Relaxed structures: Fm-3m Co2MnSi(110) on F-43m BeTe(110)

1 cell of Co2MnSi(110) on 1 of BeTe(110), with [1-10] along [1-10]; the film is strained by +1.3% and +1.3% in the plane and −1.4% along its normal. The learned potential PET-MAD placed the film on the substrate, for up to three pairs of terminations. DFT then relaxed up to 6 Å on each side of the interface, with the rest of the substrate held and the rest of the film rigid, and the same atoms of each slab alone.

The interface (10 Be, 12 Co, 6 Mn, 6 Si and 10 Te atoms), relaxed in r2SCAN+rVV10:
44
Lattice="3.9915 0 0 0 5.6448 0 0 0 43.2" pbc="T T F"
Te 0.005 1.301 6.741
Be 2.001 2.413 7.382
Be 0.002 0.013 8.822
Te 1.998 4.237 8.905
Te 0.002 1.399 10.869
Be 1.998 2.812 10.896
Be 0 0 12.866
Te 1.996 4.234 12.866
Te 0 1.411 14.862
Be 1.996 2.822 14.862
Be 0 0 16.857
Te 1.996 4.234 16.857
Te 0 1.411 18.853
Be 1.996 2.822 18.853
Te 2.01 4.245 20.827
Be 0.014 0.003 20.86
Be 2.024 2.774 22.738
Te 0.029 1.402 22.874
Te 2.042 4.16 24.766
Be 0.001 0.223 25.025
Co 2.098 0.084 26.787
Mn 0.087 4.213 26.804
Co 2.086 2.793 26.887
Si 0.092 1.456 26.97
Mn 2.092 1.407 28.813
Co 0.096 2.847 28.834
Si 2.093 4.247 28.794
Co 0.098 5.637 28.81
Si 0.101 1.418 30.776
Co 2.096 2.834 30.763
Mn 0.102 4.241 30.78
Co 2.097 5.643 30.762
Co 0.105 0.008 32.727
Mn 2.101 1.419 32.727
Co 0.105 2.83 32.727
Si 2.101 4.242 32.727
Co 2.101 0.008 34.669
Si 0.105 1.419 34.669
Co 2.101 2.83 34.669
Mn 0.105 4.242 34.669
Co 0.105 0.008 36.612
Mn 2.101 1.419 36.612
Co 0.105 2.83 36.612
Si 2.101 4.242 36.612

The strained slab of Fm-3m Co2MnSi(110) alone (12 Co, 6 Mn and 6 Si atoms), relaxed in r2SCAN+rVV10:
24
Lattice="3.9915 0 0 0 5.6448 0 0 0 23.04" pbc="T T F"
Co 2.282 0.263 6.644
Co 2.282 2.928 6.644
Mn 0.286 4.418 6.561
Si 0.286 1.595 6.716
Si 2.282 4.418 8.533
Co 0.286 0.172 8.596
Mn 2.282 1.595 8.601
Co 0.286 3.019 8.596
Co 2.282 0.171 10.537
Si 0.286 1.595 10.533
Co 2.282 3.02 10.537
Mn 0.286 4.418 10.544
Co 0.286 0.184 12.491
Mn 2.282 1.595 12.491
Co 0.286 3.006 12.491
Si 2.282 4.418 12.491
Co 2.282 0.184 14.434
Si 0.286 1.595 14.434
Co 2.282 3.006 14.434
Mn 0.286 4.418 14.434
Co 0.286 0.184 16.376
Mn 2.282 1.595 16.376
Co 0.286 3.006 16.376
Si 2.282 4.418 16.376
